Relaxed structures: P63/mmc Mg(0001) on Pmc21 InGaN2(010) [wurtzite (10-10)]

13 cells of Mg(0001) on 6 of InGaN2(010), with [2-750] along [001]; the film is strained by +2.2% and −3.8% in the plane and +0.4% along its normal. The learned potential PET-MAD placed the film on the substrate, for up to three pairs of terminations. DFT then relaxed up to 6 Å on each side of the interface, with the rest of the substrate held and the rest of the film rigid, and the same atoms of each slab alone.

The interface (Ga48In48Mg65N96), relaxed in r2SCAN+rVV10:
257
Lattice="0 10.8993 0 -10.0234 -5.4497 0 0 0 48" pbc="T T F"
N -10.022 -2.232 6.92
N -6.681 -2.232 6.92
N -10.022 3.218 6.92
N -6.681 3.218 6.92
N -3.34 3.218 6.92
N -3.34 8.668 6.92
In -6.683 -0.203 7.145
In -3.342 -0.203 7.145
In -6.683 5.247 7.145
In -3.342 5.247 7.145
In -0.001 5.247 7.145
In -0.001 10.697 7.145
Ga -8.351 -2.736 7.758
Ga -8.351 2.714 7.758
Ga -5.01 2.714 7.758
Ga -1.669 2.714 7.758
Ga -5.01 8.164 7.758
Ga -1.669 8.164 7.758
N -8.354 0.776 7.96
N -5.013 0.776 7.96
N -1.672 0.776 7.96
N -8.354 6.226 7.96
N -5.013 6.226 7.96
N -1.672 6.226 7.96
N -8.353 -1.946 9.611
N -5.012 -1.946 9.611
N -8.353 3.503 9.611
N -5.012 3.503 9.611
N -1.671 3.503 9.611
N -1.671 8.953 9.611
Ga -8.353 -0.017 9.783
Ga -5.011 -0.017 9.783
Ga -1.67 -0.017 9.783
Ga -8.353 5.433 9.783
Ga -5.011 5.433 9.783
Ga -1.67 5.433 9.783
N -6.682 0.566 10.636
N -3.341 0.567 10.636
N 0 0.566 10.636
N -6.682 6.016 10.636
N -3.341 6.016 10.636
N 0 6.016 10.636
In -6.682 -2.709 10.681
In -6.682 2.741 10.681
In -3.341 2.741 10.681
In 0 2.741 10.681
In -3.341 8.19 10.681
In 0 8.19 10.681
In -6.682 -0.001 12.717
In -3.341 -0.001 12.717
In -6.682 5.449 12.717
In -3.341 5.449 12.717
In 0 5.449 12.717
In 0 10.898 12.717
N -6.682 -2.172 12.783
N -6.682 3.278 12.783
N -3.341 3.278 12.783
N 0 3.278 12.783
N -3.341 8.728 12.783
N 0 8.728 12.783
Ga -8.353 -2.732 13.692
Ga -8.353 2.717 13.692
Ga -5.012 2.717 13.692
Ga -1.671 2.717 13.692
Ga -5.012 8.167 13.692
Ga -1.671 8.167 13.692
N -8.353 0.774 13.791
N -5.012 0.774 13.791
N -1.671 0.774 13.791
N -8.353 6.223 13.791
N -5.012 6.223 13.791
N -1.671 6.223 13.791
N -8.353 -1.951 15.468
N -5.012 -1.951 15.468
N -8.353 3.499 15.468
N -5.012 3.499 15.468
N -1.671 3.499 15.468
N -1.671 8.948 15.468
Ga -8.353 -0.008 15.567
Ga -5.012 -0.008 15.567
Ga -1.671 -0.007 15.567
Ga -8.353 5.442 15.567
Ga -5.012 5.442 15.567
Ga -1.671 5.442 15.567
In -6.682 -2.726 16.542
N -6.682 0.553 16.476
N -3.341 0.553 16.476
N 0 0.553 16.476
In -6.682 2.724 16.542
In -3.341 2.724 16.542
In 0 2.724 16.542
N -6.682 6.003 16.476
N -3.341 6.003 16.476
N 0 6.003 16.476
In -3.341 8.173 16.542
In 0 8.173 16.542
N -6.682 -2.172 18.631
In -6.682 -0.001 18.566
In -3.341 -0.001 18.566
N -6.682 3.278 18.631
N -3.341 3.278 18.631
N 0 3.278 18.631
In -6.682 5.449 18.566
In -3.341 5.449 18.566
In 0 5.449 18.566
N -3.341 8.728 18.631
N 0 8.728 18.631
In 0 10.898 18.566
Ga -8.353 -2.732 19.54
Ga -8.353 2.717 19.54
Ga -5.012 2.717 19.54
Ga -1.671 2.717 19.54
Ga -5.012 8.167 19.54
Ga -1.671 8.167 19.54
N -8.353 0.774 19.639
N -5.012 0.774 19.639
N -1.671 0.774 19.639
N -8.353 6.223 19.639
N -5.012 6.223 19.639
N -1.671 6.223 19.639
N -8.353 -1.951 21.317
N -5.012 -1.951 21.317
N -8.353 3.499 21.317
N -5.012 3.499 21.317
N -1.671 3.499 21.317
N -1.671 8.948 21.317
Ga -8.353 -0.008 21.416
Ga -5.012 -0.008 21.416
Ga -1.671 -0.007 21.416
Ga -8.353 5.442 21.416
Ga -5.012 5.442 21.416
Ga -1.671 5.442 21.416
N -6.682 0.553 22.325
N -3.341 0.553 22.325
N 0 0.553 22.325
N -6.682 6.003 22.325
N -3.341 6.003 22.325
N 0 6.003 22.325
In -6.682 -2.726 22.39
In -6.682 2.724 22.39
In -3.341 2.724 22.39
In 0 2.724 22.39
In -3.341 8.173 22.39
In 0 8.173 22.39
In -10.017 -0.003 24.394
In -6.686 -0.001 24.41
In -3.37 0.008 24.423
In -3.354 5.441 24.399
In -10.014 5.45 24.418
In -6.676 5.451 24.414
N -6.685 -2.169 24.476
N -10.018 3.282 24.479
N -6.682 3.283 24.478
N -3.361 3.275 24.478
N -0.007 3.282 24.466
N -3.351 8.736 24.473
Ga -8.363 -2.742 25.366
Ga -5.013 -2.718 25.388
N -1.68 0.778 25.446
Ga -8.348 2.737 25.396
Ga -5.027 2.725 25.402
Ga -1.679 2.709 25.361
N -1.673 6.24 25.437
Ga -1.674 8.185 25.371
N -8.358 0.793 25.477
N -5.049 0.785 25.523
N -8.335 6.225 25.487
N -4.999 6.237 25.497
N -8.391 -1.944 27.115
N -1.69 3.506 27.117
N -1.694 8.971 27.128
N -5.015 -1.937 27.158
Ga -8.383 -0.022 27.205
Ga -1.678 0.028 27.233
N -8.316 3.531 27.16
N -5.023 3.52 27.177
Ga -1.672 5.438 27.158
Ga -5.035 0.01 27.301
Ga -8.323 5.49 27.295
Ga -5.022 5.48 27.261
N -3.351 0.551 28.15
N -0.005 0.575 28.123
N -0.025 6.049 28.23
In -6.713 -2.646 28.264
In -3.343 2.725 28.286
In -0.037 2.779 28.279
N -6.64 6.044 28.263
N -3.25 5.972 28.275
In -3.331 8.227 28.314
In -0.009 8.369 28.289
N -6.806 0.499 28.364
In -6.676 2.79 28.359
Mg -8.608 0.794 29.763
Mg -1.476 5.888 29.778
Mg -4.194 5.175 29.969
Mg -10.011 -4.992 30.148
Mg -3.163 0.075 30.122
Mg -6.198 -0.499 30.229
Mg -6.879 6.32 30.337
Mg -8.944 -2.105 30.925
Mg -8.031 3.557 30.949
Mg -5.198 2.452 30.961
Mg -2.062 2.997 30.967
Mg -4.154 8.162 31.048
Mg -1.075 8.689 31.021
Mg -10.004 0.742 32.801
Mg -3.05 5.403 32.922
Mg -1.578 0.351 32.959
Mg -8.495 -4.338 33.088
Mg -4.668 -0.43 33.074
Mg -6.128 4.515 33.217
Mg -7.01 1.615 33.284
Mg -7.66 -1.313 33.41
Mg -3.795 2.474 33.521
Mg -0.7 3.301 33.526
Mg -9.359 3.675 33.543
Mg -5.506 7.429 33.453
Mg -2.414 8.298 33.558
Mg -7.172 -3.087 35.924
Mg -9.485 -0.991 35.924
Mg -6.401 -0.153 35.924
Mg -3.317 0.685 35.924
Mg -0.233 1.524 35.924
Mg -8.714 1.943 35.924
Mg -5.63 2.781 35.924
Mg -2.546 3.62 35.924
Mg -7.943 4.878 35.924
Mg -4.859 5.716 35.924
Mg -1.775 6.554 35.924
Mg -4.088 8.65 35.924
Mg -1.004 9.489 35.924
Mg -8.508 -4.287 38.527
Mg -7.737 -1.352 38.527
Mg -4.653 -0.514 38.527
Mg -1.569 0.325 38.527
Mg -6.966 1.582 38.527
Mg -3.882 2.421 38.527
Mg -0.798 3.259 38.527
Mg -9.279 3.678 38.527
Mg -6.195 4.517 38.527
Mg -3.111 5.355 38.527
Mg -0.027 6.194 38.527
Mg -5.424 7.451 38.527
Mg -2.34 8.29 38.527
Mg -7.17 -3.092 41.15
Mg -9.483 -0.996 41.15
Mg -6.399 -0.158 41.15
Mg -3.315 0.681 41.15
Mg -0.231 1.519 41.15
Mg -8.712 1.938 41.15
Mg -5.628 2.777 41.15
Mg -2.544 3.615 41.15
Mg -7.941 4.873 41.15
Mg -4.857 5.711 41.15
Mg -1.773 6.55 41.15
Mg -4.086 8.646 41.15
Mg -1.002 9.484 41.15

The strained slab of P63/mmc Mg(0001) alone (Mg65), relaxed in r2SCAN+rVV10:
65
Lattice="0 10.8993 0 -10.0234 -5.4497 0 0 0 24" pbc="T T F"
Mg -7.167 -3.103 6.781
Mg -9.478 -1.007 6.781
Mg -6.397 -0.169 6.78
Mg -3.314 0.669 6.779
Mg -0.23 1.509 6.775
Mg -8.709 1.928 6.78
Mg -5.628 2.767 6.78
Mg -2.542 3.602 6.774
Mg -7.94 4.863 6.779
Mg -4.854 5.7 6.78
Mg -1.769 6.54 6.795
Mg -4.084 8.635 6.782
Mg -1.001 9.475 6.779
Mg -8.519 -4.263 9.4
Mg -7.744 -1.33 9.405
Mg -4.662 -0.491 9.404
Mg -1.577 0.347 9.401
Mg -6.975 1.605 9.404
Mg -3.891 2.442 9.402
Mg -0.808 3.284 9.404
Mg -9.29 3.702 9.403
Mg -6.207 4.54 9.403
Mg -3.125 5.376 9.405
Mg -0.034 6.217 9.403
Mg -5.432 7.473 9.403
Mg -2.349 8.311 9.406
Mg -7.168 -3.091 12
Mg -9.481 -0.995 12
Mg -6.397 -0.157 12
Mg -3.313 0.682 12
Mg -0.229 1.52 12
Mg -8.71 1.939 12
Mg -5.626 2.778 12
Mg -2.542 3.616 12
Mg -7.939 4.874 12
Mg -4.855 5.712 12
Mg -1.771 6.551 12
Mg -4.084 8.647 12
Mg -1 9.485 12
Mg -8.504 -4.29 14.602
Mg -7.733 -1.356 14.602
Mg -4.648 -0.517 14.602
Mg -1.564 0.321 14.602
Mg -6.962 1.579 14.602
Mg -3.877 2.417 14.602
Mg -0.793 3.255 14.602
Mg -9.275 3.675 14.602
Mg -6.191 4.513 14.602
Mg -3.106 5.351 14.602
Mg -0.022 6.19 14.602
Mg -5.42 7.447 14.602
Mg -2.335 8.286 14.602
Mg -7.165 -3.096 17.226
Mg -9.479 -1 17.226
Mg -6.394 -0.161 17.226
Mg -3.31 0.677 17.226
Mg -0.226 1.515 17.226
Mg -8.707 1.935 17.226
Mg -5.623 2.773 17.226
Mg -2.539 3.611 17.226
Mg -7.936 4.869 17.226
Mg -4.852 5.707 17.226
Mg -1.768 6.546 17.226
Mg -4.081 8.642 17.226
Mg -0.997 9.48 17.226

The interface (Ga48In48Mg65N96), relaxed in r2SCAN+rVV10:
257
Lattice="0 10.8993 0 -10.0234 -5.4497 0 0 0 48" pbc="T T F"
N -8.353 -1.939 6.868
N -5.012 -1.939 6.868
N -8.353 3.511 6.868
N -5.012 3.511 6.868
N -1.671 3.511 6.868
N -1.671 8.96 6.868
Ga -8.356 -0.173 7.234
Ga -5.015 -0.173 7.234
Ga -1.673 -0.173 7.234
Ga -8.356 5.277 7.234
Ga -5.015 5.277 7.234
Ga -1.673 5.277 7.234
In -6.681 -2.706 7.815
N -6.685 0.595 7.817
N -3.344 0.595 7.817
N -0.003 0.595 7.817
In -6.681 2.744 7.815
In -3.34 2.744 7.815
In 0.001 2.744 7.815
N -6.685 6.044 7.817
N -3.344 6.044 7.817
N -0.003 6.044 7.817
In -3.34 8.194 7.815
In 0.001 8.194 7.815
N -6.684 -2.188 9.979
In -6.685 -0.029 9.969
In -3.344 -0.029 9.969
N -6.684 3.261 9.979
N -3.343 3.261 9.979
N -0.002 3.261 9.979
In -6.685 5.421 9.969
In -3.344 5.421 9.969
In -0.003 5.421 9.969
N -3.343 8.711 9.979
N -0.002 8.711 9.979
In -0.003 10.87 9.969
Ga -8.354 -2.722 10.881
Ga -5.013 -2.722 10.881
Ga -8.354 2.728 10.881
Ga -5.013 2.728 10.881
Ga -1.671 2.728 10.881
Ga -1.671 8.178 10.881
N -8.355 0.78 10.992
N -5.014 0.78 10.992
N -1.673 0.78 10.992
N -8.355 6.23 10.992
N -5.014 6.23 10.992
N -1.673 6.23 10.992
N -8.353 -1.951 12.67
N -5.012 -1.951 12.67
N -8.353 3.499 12.67
N -5.012 3.499 12.67
N -1.671 3.499 12.67
N -1.671 8.948 12.67
Ga -8.353 -0.008 12.769
Ga -5.012 -0.008 12.769
Ga -1.671 -0.007 12.769
Ga -8.353 5.442 12.769
Ga -5.012 5.442 12.769
Ga -1.671 5.442 12.769
In -6.682 -2.726 13.744
N -6.682 0.553 13.678
N -3.341 0.553 13.678
N 0 0.553 13.678
In -6.682 2.724 13.744
In -3.341 2.724 13.744
In 0 2.724 13.744
N -6.682 6.003 13.678
N -3.341 6.003 13.678
N 0 6.003 13.678
In -3.341 8.173 13.744
In 0 8.173 13.744
N -6.682 -2.172 15.833
In -6.682 -0.001 15.767
In -3.341 -0.001 15.767
N -6.682 3.278 15.833
N -3.341 3.278 15.833
N 0 3.278 15.833
In -6.682 5.449 15.767
In -3.341 5.449 15.767
In 0 5.449 15.767
N -3.341 8.728 15.833
N 0 8.728 15.833
In 0 10.898 15.767
Ga -8.353 -2.732 16.742
Ga -8.353 2.717 16.742
Ga -5.012 2.717 16.742
Ga -1.671 2.717 16.742
Ga -5.012 8.167 16.742
Ga -1.671 8.167 16.742
N -8.353 0.774 16.841
N -5.012 0.774 16.841
N -1.671 0.774 16.841
N -8.353 6.223 16.841
N -5.012 6.223 16.841
N -1.671 6.223 16.841
N -8.353 -1.951 18.519
N -5.012 -1.951 18.519
N -8.353 3.499 18.519
N -5.012 3.499 18.519
N -1.671 3.499 18.519
N -1.671 8.948 18.519
Ga -8.353 -0.008 18.617
Ga -5.012 -0.008 18.617
Ga -1.671 -0.007 18.617
Ga -8.353 5.442 18.617
Ga -5.012 5.442 18.617
Ga -1.671 5.442 18.617
N -6.682 0.553 19.526
N -3.341 0.553 19.526
N 0 0.553 19.526
N -6.682 6.003 19.526
N -3.341 6.003 19.526
N 0 6.003 19.526
In -6.682 -2.726 19.592
In -6.682 2.724 19.592
In -3.341 2.724 19.592
In 0 2.724 19.592
In -3.341 8.173 19.592
In 0 8.173 19.592
In -6.682 -0.001 21.616
In -3.341 -0.001 21.616
In -6.682 5.449 21.616
In -3.341 5.449 21.616
In 0 5.449 21.616
In 0 10.898 21.616
N -6.682 -2.172 21.682
N -6.682 3.278 21.682
N -3.341 3.278 21.682
N 0 3.278 21.682
N -3.341 8.728 21.682
N 0 8.728 21.682
Ga -8.353 -2.732 22.591
Ga -8.353 2.717 22.591
Ga -5.012 2.717 22.591
Ga -1.671 2.717 22.591
Ga -5.012 8.167 22.591
Ga -1.671 8.167 22.591
N -8.353 0.774 22.689
N -5.012 0.774 22.689
N -1.671 0.774 22.689
N -8.353 6.223 22.689
N -5.012 6.223 22.689
N -1.671 6.223 22.689
N -8.362 -1.946 24.359
N -5.019 -1.943 24.354
N -8.348 3.501 24.362
N -5.018 3.498 24.366
N -1.679 3.5 24.361
N -1.666 8.949 24.362
Ga -8.36 -0.004 24.465
Ga -5.022 -0.003 24.467
Ga -1.662 -0.009 24.469
Ga -8.35 5.441 24.468
Ga -5.015 5.437 24.458
Ga -1.667 5.441 24.457
N -3.344 0.542 25.349
N -10.006 -4.92 25.394
In -6.684 -2.721 25.416
N -6.705 0.552 25.391
In -10.019 2.74 25.44
In -6.686 2.723 25.443
In -3.348 2.7 25.423
In -0.009 2.693 25.406
N -6.672 6.003 25.389
N -3.341 6.013 25.35
N -0.007 6.016 25.375
In -3.346 8.182 25.415
In -3.351 -0.003 27.443
In -3.336 5.44 27.404
In -0.027 5.434 27.447
N -6.673 -2.169 27.502
In -6.738 0.016 27.496
N -10.014 3.279 27.539
N -6.71 3.288 27.543
N -3.375 3.29 27.512
N -0.029 3.285 27.48
In -9.964 5.471 27.528
In -6.67 5.49 27.484
N -3.366 8.718 27.506
Ga -8.368 -2.686 28.379
N -1.673 0.789 28.434
Ga -1.708 2.711 28.41
Ga -1.7 8.232 28.437
Ga -5.011 -2.722 28.485
N -5.036 0.768 28.483
Ga -8.356 2.731 28.509
Ga -5.038 2.699 28.461
N -1.675 6.247 28.617
N -4.934 6.176 28.693
N -8.297 6.267 28.656
N -8.441 0.715 28.752
Mg -3.14 6.105 30.176
Mg -0.141 6.629 30.16
Mg -5.922 5.222 30.349
Mg -7.913 -0.675 30.412
Mg -4.766 0.093 30.388
Mg -1.601 0.773 30.461
Mg -8.421 -3.933 30.684
Mg -9.314 4.084 30.826
Mg -6.873 2.358 30.892
Mg -0.782 3.68 30.904
Mg -3.773 3.098 30.962
Mg -2.4 8.89 31.044
Mg -5.492 -2.678 31.125
Mg -1.471 5.877 33.079
Mg -9.982 -4.633 33.19
Mg -3.076 0.032 33.177
Mg -8.477 1.28 33.241
Mg -4.505 5.074 33.2
Mg -6.149 -0.745 33.269
Mg -7.575 4.216 33.324
Mg -9.124 -1.688 33.359
Mg -5.303 2.128 33.448
Mg -6.868 7.105 33.403
Mg -2.209 2.928 33.497
Mg -3.758 7.962 33.498
Mg -0.678 8.791 33.474
Mg -8.598 -3.426 35.914
Mg -5.514 -2.588 35.914
Mg -7.827 -0.492 35.914
Mg -4.743 0.346 35.914
Mg -1.659 1.185 35.914
Mg -7.056 2.442 35.914
Mg -3.972 3.281 35.914
Mg -0.888 4.119 35.914
Mg -9.369 4.538 35.914
Mg -6.285 5.377 35.914
Mg -3.201 6.215 35.914
Mg -0.117 7.054 35.914
Mg -2.43 9.15 35.914
Mg -9.934 -4.626 38.517
Mg -9.163 -1.691 38.517
Mg -6.079 -0.853 38.517
Mg -2.995 -0.014 38.517
Mg -8.392 1.243 38.517
Mg -5.308 2.082 38.517
Mg -2.224 2.92 38.517
Mg -7.621 4.178 38.517
Mg -4.537 5.016 38.517
Mg -1.453 5.854 38.517
Mg -6.85 7.112 38.517
Mg -3.766 7.951 38.517
Mg -0.682 8.789 38.517
Mg -8.596 -3.431 41.14
Mg -5.512 -2.593 41.14
Mg -7.825 -0.497 41.14
Mg -4.741 0.342 41.14
Mg -1.657 1.18 41.14
Mg -7.054 2.438 41.14
Mg -3.97 3.276 41.14
Mg -0.886 4.115 41.14
Mg -9.367 4.534 41.14
Mg -6.283 5.372 41.14
Mg -3.199 6.211 41.14
Mg -0.115 7.049 41.14
Mg -2.428 9.145 41.14
